Relaxed structures: amorphous SiO2/HfO2 with an oxide layer of 75% Ho and 25% B

Each slab has the added oxide between SiO2 below and HfO2 above. Learned potentials melted, quenched and relaxed it. DFT then relaxed only its middle, for up to 12 steps.

A slab (B2Hf24Ho6O108Si24), relaxed in r2SCAN:
164
Lattice="10.5 0 0 0 10.5 0 0 0 29" pbc="T T F"
O 8.038 7.598 5.271
O 9.515 9.741 5.294
O 1.297 8.131 5.357
O 1.598 0.231 5.521
O 1.614 5.299 5.474
O 8.597 4.931 5.657
O 2.584 2.646 5.771
O 6.602 9.758 5.75
Si 8.099 9.102 5.901
Si 0.568 9.525 5.854
O 4.185 0.449 6.232
Si 8.619 6.443 6.235
Si 1.216 6.733 6.198
O 0.085 3.268 6.269
Si 1.607 3.85 6.279
Si 2.69 1.112 6.354
O 10.165 6.702 6.637
Si 9.147 3.828 6.733
O 7.977 2.748 6.899
Si 5.559 10.349 6.89
O 2.138 6.81 7.533
O 8.351 9.051 7.513
O 0.426 9.484 7.481
O 6.371 1.012 7.637
O 7.773 6.522 7.608
O 2.039 4.202 7.797
O 2.243 1.185 7.923
O 9.152 0.88 8.099
Si 7.746 1.691 8.094
O 5.19 9.317 8.122
O 9.245 4.48 8.241
Si 9.56 9.828 8.269
Si 2.451 5.575 8.545
Si 8.066 5.465 8.789
O 4.051 5.562 8.791
O 6.657 4.666 8.868
Si 2.383 0.941 9.521
O 7.512 2.427 9.481
Si 5.221 10.136 9.611
O 4.029 0.771 9.735
Si 5.339 5.107 9.726
O 9.845 9.078 9.697
O 1.317 5.642 9.775
O 1.652 10.098 9.949
O 8.922 6.047 10.085
O 6.722 0.126 10.194
O 1.458 2.002 10.383
O 5.822 6.504 10.37
Si 10.419 5.373 10.622
O 4.858 8.969 10.633
Si 7.602 1.435 10.743
O 10.14 3.788 10.757
Si 0.644 9.167 10.784
O 5.09 4.004 10.911
O 9.217 1.296 10.96
Si 0.043 2.288 11.2
O 1.753 8.014 11.206
Si 5.384 7.68 11.375
O 6.823 2.113 11.96
O 10.398 6.071 12.082
O 10.277 9.346 12.116
Si 5.536 3.096 12.238
O 4.082 7.184 12.254
Ho 8.912 7.751 12.311
O 6.635 7.76 12.394
Si 2.68 8.154 12.551
O 0.261 2.219 12.785
O 4.356 2.272 12.876
O 3.16 9.631 12.911
O 6.257 4.195 13.287
O 2.022 7.394 13.825
O 8.873 3.824 13.94
Ho 5.545 6.32 13.928
Si 10.128 2.719 14.225
Ho 3.84 0.678 14.277
Ho 0.373 5.874 14.341
O 9.31 7.334 14.31
Si 7.375 3.993 14.583
O 0.865 3.675 14.745
O 5.786 10.451 14.859
O 3.883 5.752 15.002
O 5.007 8.177 14.972
B 6.029 9.108 15.017
O 9.52 1.529 15.072
O 7.163 5.525 15.179
O 7.325 8.74 15.213
O 6.858 2.792 15.505
Hf 3.089 7.578 15.721
O 3.991 2.357 15.815
O 2.491 9.592 15.772
Ho 7.807 0.481 15.937
Ho 2.729 4.12 15.908
Hf 8.427 7.047 16.149
O 9.646 5.461 16.19
O 1.609 6.31 16.228
B 2.002 10.314 16.858
Hf 5.409 2.724 17.204
O 0.69 10.453 17.198
O 2.934 0.425 17.647
O 6.477 1.131 17.618
O 4.219 4.513 17.553
O 6.991 7.244 17.612
O 3.89 7.376 17.574
O 8.195 9.757 17.673
O 1.667 4.059 17.813
O 6.704 4.244 17.812
O 9.66 7.419 17.817
Hf 0.354 5.695 17.89
Hf 5.581 5.951 18.264
O 9.254 1.846 18.89
O 4.228 2.449 19.032
O 9.658 4.742 19.048
Hf 0.3 0.555 19.068
Hf 7.684 0.592 19.245
Hf 8.287 8.195 19.152
Hf 3.007 4.125 19.272
Hf 7.95 3.982 19.401
Hf 3.457 0.578 19.527
Hf 3.111 7.764 19.451
O 1.609 6.118 19.571
O 4.292 9.312 19.646
O 4.189 5.919 19.728
O 1.651 2.036 19.806
O 6.946 5.792 19.826
O 1.73 9.528 19.766
O 9.479 9.708 19.769
O 6.829 2.356 19.923
O 6.83 9.357 19.894
O 2.803 0.625 21.481
O 8.054 0.624 21.485
O 2.801 4.125 21.483
O 8.053 4.124 21.487
O 2.803 7.624 21.479
O 8.055 7.623 21.485
O 0.275 0.624 21.673
O 5.525 0.625 21.677
O 0.273 4.125 21.677
O 5.523 4.122 21.677
O 0.274 7.625 21.676
O 5.527 7.623 21.676
Hf 1.389 2.376 21.964
Hf 6.641 2.374 21.969
Hf 1.389 5.876 21.963
Hf 6.64 5.872 21.967
Hf 1.39 9.374 21.962
Hf 6.641 9.374 21.967
Hf 4.053 0.623 23.067
Hf 9.306 0.623 23.068
Hf 4.052 4.122 23.067
Hf 9.303 4.123 23.071
Hf 4.054 7.623 23.064
Hf 9.304 7.624 23.069
O 2.758 2.376 23.439
O 8.01 2.376 23.444
O 2.757 5.879 23.438
O 8.008 5.875 23.443
O 2.759 9.377 23.436
O 8.009 9.377 23.442
O 5.2 2.373 23.494
O 10.451 2.372 23.491
O 5.198 5.872 23.489
O 10.451 5.874 23.492
O 5.2 9.372 23.489
O 10.452 9.374 23.489

A slab (B2Hf24Ho6O108Si24), relaxed in r2SCAN:
164
Lattice="10.5 0 0 0 10.5 0 0 0 29" pbc="T T F"
O 6.117 7.909 5.232
O 3.55 8.438 5.171
O 8.722 7.001 5.403
O 0.806 8.001 5.365
O 2.307 5.9 5.612
O 5.354 0.035 5.83
Si 2.321 7.546 5.793
O 6.654 5.325 5.873
Si 4.986 8.916 5.857
Si 7.18 6.887 5.963
O 6.625 2.439 6.234
Si 10.06 7.42 6.269
O 7.717 10.283 6.699
Si 6.469 0.862 6.755
O 0.992 3.598 6.806
Si 6.401 3.985 6.816
Si 1.484 5.181 6.86
O 0.138 6.085 7.03
O 9.618 8.591 7.321
O 4.889 4.062 7.385
O 7.299 7.582 7.449
O 2.421 7.739 7.408
O 4.834 8.659 7.464
Si 8.091 9.01 7.686
O 7.447 4.266 8.015
Si 1.266 2.675 8.141
O 2.571 5.163 8.086
O 0.709 1.144 8.253
O 2.889 2.609 8.332
Si 3.432 8.661 8.258
O 2.777 10.134 8.251
O 6.251 1.048 8.38
Si 3.678 4.028 8.452
Si 1.599 0.165 9.239
O 7.793 9.504 9.181
O 0.618 3.503 9.383
Si 7.487 4.878 9.503
Si 6.853 0.23 9.698
O 3.541 8.14 9.73
O 6.207 5.853 9.781
O 4.245 4.202 9.934
O 8.791 5.769 9.854
O 0.631 9.511 9.877
O 2.341 0.884 10.488
O 7.485 3.622 10.494
O 5.711 10.042 10.648
O 7.791 1.104 10.651
Si 0.516 3.6 10.997
B 4.717 3.714 11.129
Si 5.387 6.077 11.162
Si 3.097 7.757 11.221
Si 9.434 6.089 11.313
O 3.802 6.332 11.339
Si 0.331 8.821 11.334
Si 8.143 2.475 11.444
O 0.261 5.161 11.423
O 9.574 7.741 11.38
O 4.433 2.445 11.474
O 9.77 2.674 11.458
O 1.558 7.759 11.585
Si 2.926 1.827 11.691
O 1.887 3.103 11.694
O 6.062 7.533 11.665
O 5.445 4.601 11.921
Si 5.409 9.087 11.915
O 3.828 8.877 12.132
O 0.149 9.85 12.518
O 8.481 5.83 12.605
O 7.579 2.58 12.917
O 3.045 1.033 13.056
O 6.044 9.419 13.346
Ho 7.646 7.808 13.406
Ho 1.26 0.36 14.034
Ho 7.721 4.304 14.121
O 3.541 6.174 14.188
O 6.375 6.247 14.232
O 1.414 2.591 14.591
O 9.815 3.893 14.737
O 2.561 9.303 14.849
O 8.305 9.065 14.924
B 0.656 3.646 14.979
Si 4.925 6.136 14.991
Ho 4.559 9.757 15.192
Ho 2.113 7.267 15.396
O 10.333 0.288 15.721
O 4.956 4.664 15.761
O 0.094 8.096 15.791
Si 9.55 9.356 15.845
Ho 3.247 3.011 15.938
O 1.172 4.525 15.947
O 4.603 1.26 16.018
O 4.803 7.505 15.957
O 7.757 4.412 16.311
Hf 9.648 4.39 16.911
O 1.827 2.101 17.415
O 9.537 2.477 17.507
O 1.917 6.808 17.478
O 9.269 9.448 17.478
O 4.148 9.569 17.508
Hf 5.95 4.458 17.648
O 9.606 6.271 17.618
O 6.725 2.483 17.737
O 6.855 6.376 17.702
O 6.586 9.685 17.693
Hf 0.214 0.86 17.831
O 1.368 9.633 17.806
Hf 5.399 0.9 17.936
O 4.212 3.184 17.979
Hf 5.374 7.834 18.058
Hf 0.206 7.902 18.053
O 4.479 5.851 18.276
O 9.126 4.353 19.041
Hf 8.146 2.544 19.178
Hf 2.702 2.572 19.191
Hf 2.785 6.242 19.208
Hf 8.168 6.191 19.215
Hf 7.985 9.629 19.208
Hf 2.838 9.666 19.172
O 9.253 0.775 19.312
O 3.97 0.897 19.346
O 3.96 7.988 19.493
O 9.237 7.951 19.506
O 1.878 4.417 19.572
O 6.684 4.418 19.611
O 1.414 0.949 19.66
O 6.72 0.857 19.688
O 1.441 7.867 19.717
O 6.691 7.944 19.688
O 2.638 2.662 21.332
O 7.888 2.66 21.331
O 2.639 6.151 21.331
O 7.888 6.157 21.33
O 2.642 9.652 21.326
O 7.894 9.654 21.33
O 0.108 2.655 21.521
O 5.359 2.656 21.525
O 0.11 6.154 21.522
O 5.36 6.154 21.527
O 0.114 9.655 21.529
O 5.365 9.653 21.519
Hf 1.225 0.906 21.811
Hf 6.477 0.906 21.807
Hf 1.229 4.406 21.813
Hf 6.478 4.405 21.813
Hf 1.229 7.903 21.809
Hf 6.48 7.904 21.812
Hf 3.891 2.655 22.918
Hf 9.14 2.655 22.916
Hf 3.891 6.153 22.919
Hf 9.142 6.154 22.916
Hf 3.893 9.652 22.911
Hf 9.141 9.654 22.918
O 2.594 0.907 23.282
O 5.035 0.902 23.332
O 7.842 0.908 23.284
O 10.285 0.906 23.34
O 2.595 4.412 23.291
O 5.039 4.401 23.343
O 7.846 4.412 23.289
O 10.289 4.402 23.339
O 2.598 7.905 23.281
O 5.04 7.906 23.339
O 7.848 7.907 23.288
O 10.29 7.902 23.339

A slab (B2Hf24Ho6O108Si24), relaxed in r2SCAN:
164
Lattice="10.5 0 0 0 10.5 0 0 0 29" pbc="T T F"
O 10.174 3.996 5.256
O 0.719 6.55 5.324
O 10.313 9.225 5.417
O 9.475 1.37 5.648
O 7.575 3.194 5.558
O 2.319 4.42 5.635
O 6.128 1.006 5.734
O 4.923 3.544 5.909
Si 0.816 5 5.889
Si 9.132 2.937 5.965
Si 0.765 8.012 6.028
O 2.261 8.677 6.088
Si 6.217 2.586 6.236
O 4.152 6.164 6.177
Si 10.264 0.127 6.301
O 5.412 8.695 6.311
Si 3.755 4.588 6.408
O 3.888 0.28 6.488
O 1.303 0.606 6.517
Si 5.433 10.312 6.629
Si 2.505 10.096 6.89
Si 4.936 7.294 7.054
O 0.504 5.069 7.487
O 6.242 6.45 7.501
O 9.269 3.171 7.569
O 0.287 7.834 7.572
O 9.679 10.195 7.764
O 6.409 2.52 7.861
O 8.171 8.088 7.922
O 3.454 4.271 7.971
O 6.099 10.469 8.111
Si 9.619 8.668 8.322
Si 9.75 4.507 8.354
O 4.032 7.667 8.358
O 8.523 5.543 8.48
Si 7.463 6.754 8.493
O 2.544 9.824 8.482
Si 6.594 1.3 8.922
O 1.442 3.116 9.328
Si 2.932 3.7 9.364
Si 3.39 8.737 9.393
O 8.119 1.247 9.473
O 9.872 4.266 9.946
O 6.829 7.24 9.937
O 9.928 8.49 9.872
O 3.662 2.464 10.101
O 5.824 1.386 10.316
O 3.159 4.982 10.325
O 4.751 9.088 10.268
O 2.424 8.192 10.547
Si 0.422 3.245 10.595
O 10.241 1.835 10.925
Si 5.693 7.888 10.907
Si 8.759 1.175 10.967
Si 4.85 2.301 11.181
O 4.804 6.602 11.352
O 5.317 3.875 11.506
Si 4.246 5.137 11.498
Si 9.674 8.764 11.452
O 8.837 10.155 11.479
O 1.128 3.933 11.861
O 7.823 1.953 12.069
Si 1.969 8.162 12.114
O 8.96 7.558 12.178
O 0.61 9.027 12.183
O 6.144 8.524 12.317
O 1.637 6.595 12.424
O 4.631 1.623 12.621
O 3.443 4.837 12.905
Si 1.75 5.033 12.871
O 2.976 8.832 13.234
Ho 4.926 10.08 13.394
Si 7.88 1.489 13.639
Ho 7.473 7.25 13.605
O 6.425 5.491 13.721
O 7.082 0.058 13.9
O 9.49 1.313 13.873
Ho 5.452 3.761 14.075
O 1.258 4.779 14.336
O 7.07 2.449 14.647
B 10.057 0.652 14.943
O 0.809 0.199 15.008
O 6.397 8.376 15.406
Ho 2.047 9.022 15.437
O 4.581 0.154 15.605
O 8.358 7.211 15.771
O 4.285 4.132 15.911
Ho 2.43 5.614 15.859
O 0.78 7.352 15.887
O 9.144 0.445 15.998
O 3.635 7.432 15.996
Ho 6.932 10.407 16.06
B 7.05 7.429 16.17
O 6.412 6.778 17.198
Hf 9.866 7.55 17.226
O 1.052 5.009 17.442
Hf 4.112 0.482 17.561
O 3.026 2.189 17.587
O 8.266 9.216 17.631
O 2.942 9.29 17.58
O 0.341 9.386 17.579
O 0.391 2.155 17.733
O 8.429 2.379 17.749
Hf 4.376 3.731 17.832
O 8.925 5.727 17.843
Hf 4.424 7.629 17.823
Hf 9.657 0.514 18.001
O 5.612 1.832 18
O 3.596 5.69 17.963
O 5.579 9.561 18.002
Hf 9.901 3.934 18.112
O 6.074 4.232 18.814
O 0.685 7.292 18.942
Hf 7.287 5.884 19.092
Hf 1.776 2.141 19.244
Hf 7.145 2.45 19.19
Hf 1.92 5.657 19.199
Hf 1.658 9.152 19.191
Hf 7.108 9.016 19.273
O 5.879 7.378 19.467
O 0.566 0.42 19.563
O 3.185 0.471 19.596
O 8.115 0.498 19.573
O 3.208 3.83 19.63
O 3.136 7.582 19.606
O 0.639 3.949 19.663
O 8.435 4.03 19.706
O 8.448 7.534 19.688
O 2.011 2.239 21.318
O 7.261 2.241 21.323
O 2.002 5.725 21.321
O 7.252 5.725 21.323
O 2.009 9.229 21.32
O 7.261 9.229 21.321
O 4.536 2.234 21.516
O 9.785 2.231 21.513
O 4.528 5.733 21.522
O 9.779 5.728 21.517
O 4.531 9.23 21.517
O 9.785 9.226 21.509
Hf 3.421 0.484 21.805
Hf 8.672 0.478 21.803
Hf 3.415 3.982 21.808
Hf 8.662 3.978 21.809
Hf 3.415 7.481 21.808
Hf 8.667 7.477 21.805
Hf 0.752 2.23 22.901
Hf 6.003 2.233 22.905
Hf 0.747 5.726 22.905
Hf 5.999 5.731 22.909
Hf 0.751 9.226 22.901
Hf 6.001 9.23 22.903
O 2.043 0.482 23.269
O 4.855 0.482 23.331
O 7.295 0.483 23.27
O 10.104 0.476 23.328
O 2.039 3.979 23.279
O 4.848 3.982 23.337
O 7.289 3.982 23.284
O 10.097 3.977 23.335
O 2.039 7.478 23.276
O 4.85 7.485 23.338
O 7.291 7.479 23.274
O 10.1 7.479 23.333

A slab (B2Hf24Ho6O108Si24), relaxed in r2SCAN:
164
Lattice="10.5 0 0 0 10.5 0 0 0 29" pbc="T T F"
O 3.506 0.895 5.192
O 6.03 0.002 5.319
O 0.724 1.404 5.342
O 8.492 1.073 5.42
O 3.828 8.836 5.631
Si 4.524 10.298 5.855
Si 2.151 1.126 6.075
Si 9.848 1.529 6.199
O 7.426 4.479 6.248
O 1.508 7.546 6.192
Si 7.138 0.727 6.265
O 4.62 3.964 6.304
O 1.972 4.996 6.401
O 9.909 5.659 6.482
O 9.697 3.078 6.606
Si 2.565 8.672 6.675
O 6.497 2.115 6.835
O 1.912 10.171 6.796
Si 6.124 3.7 6.907
Si 0.924 6.165 6.866
O 2.488 2.455 6.97
Si 3.104 3.962 6.971
Si 8.919 4.444 6.954
O 7.571 10.186 7.448
O 4.598 0.019 7.493
O 9.974 0.565 7.512
O 3.237 8.404 8.149
Si 8.942 10.105 8.33
O 3.309 4.565 8.436
O 0.801 6.593 8.435
O 6.092 4.233 8.45
O 8.658 4.427 8.572
O 9.435 8.549 8.565
Si 4.135 9.627 8.778
Si 10.448 7.598 9.386
Si 7.308 4.397 9.52
O 5.486 9.054 9.463
O 1.059 3.931 9.674
O 3.332 0.026 9.771
O 8.461 0.172 9.753
Si 2.674 4.024 9.854
O 3.101 2.517 10.298
O 9.517 6.77 10.355
O 0.933 8.495 10.365
O 7.091 3.153 10.522
O 7.159 5.709 10.453
O 10.031 1.945 10.564
Si 2.826 1.034 10.884
Si 0.121 3.398 10.882
Si 5.797 8.723 11.034
Si 9.015 0.817 11.106
O 1.343 0.488 11.159
O 2.921 4.958 11.222
Si 8.168 6.708 11.236
O 7.33 8.134 11.213
O 9.436 4.313 11.349
O 4.566 7.848 11.54
Si 0.717 9.584 11.619
O 5.885 10.153 11.822
O 9.65 10.001 11.926
O 7.988 1.439 12.147
Si 7.03 2.762 12.093
O 3.513 0.77 12.3
O 1.135 3.339 12.282
Ho 2.688 7.372 12.291
O 5.565 2.216 12.47
Si 5.063 0.704 12.729
Si 2.267 4.473 12.728
O 8.702 6.572 12.768
O 1.322 8.871 12.884
O 7.388 3.864 13.22
O 1.395 5.756 13.249
Ho 9.582 4.276 13.466
O 6.449 7.843 13.795
Ho 8.422 8.469 13.797
O 3.365 4.331 13.89
O 3.67 7.372 14.247
O 5.118 0.282 14.26
O 9.386 2.243 14.328
Si 5.242 7.525 14.766
O 8.027 0.301 15.083
B 8.837 1.451 15.238
Ho 6.744 4.33 15.357
O 8.812 5.059 15.352
Hf 2.97 5.769 15.458
O 5.293 6.007 15.462
O 9.054 7.809 15.822
Hf 6.069 0.275 15.933
O 1.401 4.524 15.867
O 5.362 8.669 15.919
O 6.118 2.34 16.06
O 1.442 7.102 16.095
Hf 10.326 5.812 16.346
O 9.137 1.815 16.584
O 3.477 6.353 17.442
O 4.771 0.71 17.484
O 6.62 4.369 17.617
O 7.121 9.653 17.617
Ho 1.462 2.948 17.683
Hf 8.807 8.426 17.674
O 3.625 3.613 17.816
O 10.342 4.375 17.775
O 0.211 9.369 17.776
B 8.854 1.841 17.901
O 3.423 9.021 17.949
Hf 1.82 7.888 17.983
Ho 5.349 7.905 17.969
Hf 5.441 2.679 18.053
O 10.187 6.891 18.184
O 7.496 7.045 18.38
O 7.58 1.803 18.453
O 9.954 1.781 18.731
O 2.012 1.13 18.809
Hf 3.671 0.063 19.243
Hf 3.582 5.214 19.231
Hf 6.944 5.332 19.328
Hf 0.303 0.052 19.381
Hf 6.902 0.122 19.445
Hf 0.12 5.336 19.471
O 5.167 6.412 19.505
O 1.904 6.51 19.451
O 5.285 1.367 19.731
O 1.709 3.99 19.723
O 8.824 9.608 19.713
O 5.334 3.96 19.826
O 5.383 9.27 19.791
O 8.771 4.523 19.902
O 1.83 9.277 19.892
O 0.066 5.237 21.494
O 3.551 5.238 21.494
O 7.056 5.237 21.49
O 0.065 10.488 21.498
O 3.56 10.486 21.502
O 7.063 10.487 21.504
O 0.065 2.711 21.697
O 3.563 2.71 21.695
O 7.067 2.712 21.692
O 0.059 7.962 21.69
O 3.558 7.961 21.695
O 7.06 7.961 21.687
Hf 1.813 3.828 21.983
Hf 5.313 3.827 21.976
Hf 8.816 3.826 21.979
Hf 1.809 9.079 21.983
Hf 5.31 9.079 21.986
Hf 8.811 9.079 21.982
Hf 0.065 1.239 23.086
Hf 3.564 1.241 23.086
Hf 7.066 1.244 23.086
Hf 0.059 6.493 23.079
Hf 3.556 6.489 23.08
Hf 7.058 6.491 23.075
O 5.306 5.198 23.445
O 8.809 5.2 23.446
O 1.816 2.39 23.513
O 5.317 2.391 23.505
O 8.814 2.391 23.512
O 1.81 5.199 23.456
O 1.805 7.641 23.509
O 5.311 7.638 23.508
O 8.806 7.641 23.506
O 1.812 10.448 23.458
O 5.313 10.448 23.459
O 8.818 10.448 23.456

A slab (B2Hf24Ho6O108Si24), relaxed in r2SCAN:
164
Lattice="10.5 0 0 0 10.5 0 0 0 29" pbc="T T F"
O 4.682 3.587 5.281
O 3.889 1.062 5.365
O 7.399 4.626 5.393
O 5.248 6.187 5.358
O 4.439 8.883 5.455
O 2.062 2.992 5.718
O 0.279 1.008 5.797
Si 5.783 4.693 5.776
Si 3.622 2.554 6.004
O 9.86 3.636 5.969
O 9.553 6.292 6.127
O 8.658 9.953 6.054
Si 5.192 7.603 6.153
Si 4.602 10.347 6.162
O 6.201 0.14 6.33
Si 0.587 2.57 6.289
Si 8.778 4.847 6.293
O 6.732 8.081 6.43
O 0.325 8.695 6.564
Si 10.162 10.208 6.595
Si 7.301 9.563 6.832
Si 10.303 7.266 7.218
O 5.727 4.439 7.368
O 4.367 7.405 7.523
O 3.867 2.398 7.623
O 4.069 10.345 7.707
O 8.222 4.952 7.84
O 1.017 6.368 7.834
O 0.714 2.523 7.905
O 10.142 0.188 8.149
O 7.586 9.566 8.435
Si 6.739 4.906 8.526
O 9.318 7.638 8.462
Si 4.22 1.172 8.649
Si 10.347 1.604 8.916
O 8.687 2.09 8.952
O 6.059 6.252 9.023
Si 4.479 6.776 8.996
O 5.833 1.342 9.085
O 3.2 5.859 9.244
Si 1.566 6.015 9.358
Si 8.518 8.687 9.418
O 6.715 3.682 9.589
Si 7.188 2.109 9.657
O 0.874 4.727 9.932
O 3.305 1.194 9.955
O 4.779 7.725 10.316
O 9.438 9.712 10.268
O 0.26 1.598 10.446
O 1.344 7.234 10.495
O 7.62 7.856 10.521
O 7.443 1.422 11.143
Si 6.156 7.269 11.089
O 1.636 10.263 11.31
Ho 10.295 3.699 11.39
O 6.269 5.705 11.443
Si 0.009 10.204 11.392
Si 3.006 0.681 11.473
O 8.258 3.988 11.634
O 4.226 10.203 11.927
Si 0.802 7.385 12.01
O 10.344 8.684 12.23
Si 6.956 4.543 12.363
O 9.757 0.677 12.506
O 10.354 6.16 12.522
Si 8.107 1.045 12.57
O 2.941 1.895 12.566
O 6.199 7.912 12.597
O 5.811 3.531 12.91
Ho 8.408 7.366 13.18
O 1.933 7.454 13.241
O 7.412 10.151 13.155
O 0.684 3.512 13.281
Hf 5.333 9.6 13.363
O 3.153 4.816 13.709
O 7.52 5.353 13.68
O 8.055 2.032 13.82
Hf 4.107 3.238 13.933
O 1.76 10.078 13.874
Ho 1.101 1.574 14.074
Ho 1.191 5.306 14.272
Si 2.264 8.668 14.333
O 3.898 8.668 14.614
O 5.308 0.512 14.756
O 8.732 7.591 15.158
Ho 7.436 0.569 15.342
O 2.849 2.273 15.287
O 9.422 4.424 15.291
Hf 7.391 4.325 15.509
O 5.073 4.141 15.729
O 1.517 8.315 15.749
O 6.135 6.188 15.775
O 10.455 2.039 15.935
O 6.439 8.989 15.944
Si 10.405 3.644 16.286
O 1.312 4.436 16.329
O 7.186 2.486 16.382
B 5.195 5.387 16.356
B 1.356 9.516 16.493
Hf 4.582 9.511 16.507
O 2.545 10.274 16.623
Hf 7.642 7.395 16.764
O 0.216 10.015 16.93
Hf 2.982 1.744 17.168
O 7.827 5.248 17.302
O 8.116 0.161 17.487
O 4.821 0.826 17.479
O 4.708 5.716 17.605
O 9.976 3.618 17.837
O 3.893 8.355 17.919
Hf 10.05 1.182 17.998
O 8.955 7.895 18.132
Hf 6.713 1.532 18.277
O 1.38 1.869 18.401
O 3.388 3.269 18.367
O 6.481 8.203 18.576
O 8.512 2.248 18.982
Ho 1.325 4.262 18.986
O 6.322 3.272 19.076
Hf 8.325 4.274 19.063
Hf 4.718 4.375 19.215
Hf 4.887 7.367 19.244
Hf 8.219 9.342 19.201
O 9.842 0.026 19.618
O 6.605 0.169 19.697
O 9.947 5.248 19.714
O 3.136 5.665 19.694
O 6.264 5.754 19.719
O 1.208 4.145 21.311
O 4.707 4.145 21.31
O 8.202 4.147 21.313
O 1.217 9.395 21.307
O 4.718 9.395 21.312
O 8.213 9.397 21.308
O 1.21 1.424 21.501
O 4.711 1.423 21.508
O 8.21 1.427 21.505
O 1.211 6.674 21.505
O 4.713 6.674 21.507
O 8.212 6.675 21.506
Hf 2.96 0.31 21.791
Hf 6.461 0.31 21.794
Hf 9.96 0.312 21.787
Hf 2.961 5.561 21.792
Hf 6.46 5.56 21.795
Hf 9.96 5.561 21.794
Hf 1.208 2.896 22.894
Hf 4.707 2.898 22.896
Hf 8.207 2.897 22.898
Hf 1.214 8.148 22.893
Hf 4.715 8.148 22.897
Hf 8.214 8.148 22.895
O 9.96 1.749 23.318
O 2.955 1.753 23.317
O 6.459 1.75 23.322
O 2.956 4.195 23.268
O 6.451 4.192 23.271
O 9.953 4.192 23.267
O 2.963 7.004 23.317
O 6.465 7 23.322
O 9.964 7.002 23.321
O 2.965 9.446 23.268
O 6.466 9.444 23.27
O 9.963 9.444 23.26

A slab (B2Hf24Ho6O108Si24), relaxed in r2SCAN:
164
Lattice="10.5 0 0 0 10.5 0 0 0 29" pbc="T T F"
O 6.337 0.711 5.349
O 6.951 3.549 5.279
O 4.456 2.57 5.65
O 8.089 6.135 5.605
O 9.718 8.455 5.662
Si 6.037 2.273 5.79
O 7.079 8.586 5.831
O 1.895 8.942 5.813
O 0.237 0.528 5.956
Si 8.378 7.651 6.197
O 2.039 2.406 6.286
Si 7.242 4.876 6.251
O 3.613 6.975 6.341
Si 0.393 9.435 6.255
O 4.548 9.423 6.321
Si 6.135 9.835 6.27
O 5.799 5.492 6.645
Si 3.227 8.515 6.668
O 9.952 2.892 6.777
Si 0.662 1.818 6.862
Si 3.451 2.865 6.905
O 3.433 4.455 7.187
Si 4.321 5.8 7.211
O 6.229 2.314 7.388
O 8.01 4.345 7.596
O 8.595 7.397 7.784
O 6.647 10.227 7.768
O 0.296 9.447 7.868
Si 8.977 3.139 8.06
O 2.76 8.645 8.242
O 3.767 2.085 8.323
Si 6.831 1.205 8.389
O 0.946 1.65 8.473
O 8.358 1.677 8.491
O 4.397 6.359 8.707
Si 1.286 8.733 8.93
O 0.512 7.299 9.106
Si 9.362 7.326 9.212
O 9.91 3.634 9.282
O 5.905 1.102 9.683
Si 0.603 2.636 9.716
Si 4.565 2.031 9.784
O 8.724 6.108 10.092
O 8.982 8.649 10.113
O 5.374 3.426 10.31
O 1.845 3.503 10.322
Si 4.529 6.554 10.28
O 6.121 6.433 10.399
O 1.382 9.279 10.468
O 3.602 1.395 10.857
O 0.16 1.657 10.919
O 3.527 5.478 10.955
O 4.196 7.97 11.006
O 7.827 2.489 11.196
Si 7.492 6.2 11.154
Si 6.515 3.396 11.485
Si 2.252 4.653 11.472
Si 8.819 8.661 11.73
O 7.203 4.823 11.954
O 0.96 5.42 12.006
Si 1.157 9.014 12.085
Ho 2.076 1.69 12.203
O 7.799 7.457 12.165
O 8.463 10.135 12.238
Hf 9.098 1.516 12.274
O 10.234 8.253 12.469
Si 3.911 8.091 12.614
O 5.789 2.823 12.808
O 2.644 3.746 12.797
O 2.28 8.055 12.751
O 1.058 10.42 12.84
O 4.317 9.617 13.111
O 0.064 2.511 13.364
O 4.601 6.908 13.46
Ho 0.846 4.489 13.935
O 8.006 1.879 14.058
Si 6.425 2.315 14.208
O 5.494 1.037 14.621
Si 4.681 10.138 14.608
Ho 5.435 5.852 15.099
O 6.308 3.592 15.239
O 10.297 6.184 15.153
O 5.598 8.919 15.193
Ho 10.31 1.799 15.426
Ho 9.931 8.468 15.39
B 6.91 8.619 15.393
O 7.867 9.61 15.512
O 3.352 10.292 15.516
O 1.704 3.158 15.609
O 9.462 3.961 15.558
O 7.265 7.273 15.557
O 0.517 10.255 15.668
B 9.642 5.263 15.909
O 3.764 6.129 16.394
Hf 2.097 10.263 17.049
O 8.85 1.452 17.1
Ho 7.616 3.374 17.092
O 9.109 5.582 17.153
O 1.027 8.285 17.171
O 6.324 1.526 17.413
O 0.879 1.57 17.432
O 6.417 5.339 17.353
O 8.989 8.551 17.402
Hf 2.174 3.158 17.526
O 1.339 5.109 17.608
O 6.418 8.622 17.642
Hf 7.59 10.385 17.575
Hf 2.475 6.873 17.673
Hf 7.665 6.972 17.794
O 3.308 1.264 17.972
O 3.375 8.87 17.953
O 3.994 3.651 18.294
O 9.117 3.44 18.818
Hf 10.06 1.59 18.937
Hf 5.022 1.761 18.869
Hf 5.166 5.114 18.934
Hf 10.285 5.115 18.958
Hf 4.989 8.506 19.009
Hf 10.308 8.571 18.96
O 3.859 6.663 19.131
O 8.864 10.385 19.153
O 9.055 6.815 19.287
O 0.992 10.261 19.293
O 1.092 3.288 19.403
O 6.275 3.39 19.412
O 1.101 6.928 19.428
O 6.359 6.872 19.448
O 5.931 10.392 19.377
O 5.12 1.608 21.07
O 10.371 1.608 21.064
O 5.121 5.108 21.071
O 10.371 5.109 21.065
O 5.122 8.607 21.07
O 10.372 8.607 21.066
O 2.399 1.603 21.266
O 7.647 1.603 21.266
O 2.399 5.103 21.264
O 7.647 5.104 21.265
O 2.4 8.603 21.262
O 7.649 8.602 21.266
Hf 1.286 3.353 21.549
Hf 1.286 6.853 21.548
Hf 1.287 10.353 21.549
Hf 6.535 3.353 21.554
Hf 6.535 6.853 21.554
Hf 6.536 10.352 21.555
Hf 9.124 1.603 22.649
Hf 3.872 1.602 22.655
Hf 3.871 5.102 22.654
Hf 9.123 5.103 22.651
Hf 3.871 8.601 22.653
Hf 9.124 8.601 22.652
O 5.167 3.355 23.028
O 10.418 3.354 23.021
O 5.167 6.856 23.028
O 10.419 6.856 23.023
O 5.167 10.355 23.027
O 10.418 10.357 23.022
O 2.726 3.354 23.076
O 7.978 3.353 23.076
O 2.725 6.853 23.076
O 7.978 6.852 23.079
O 2.726 10.353 23.077
O 7.979 10.352 23.078
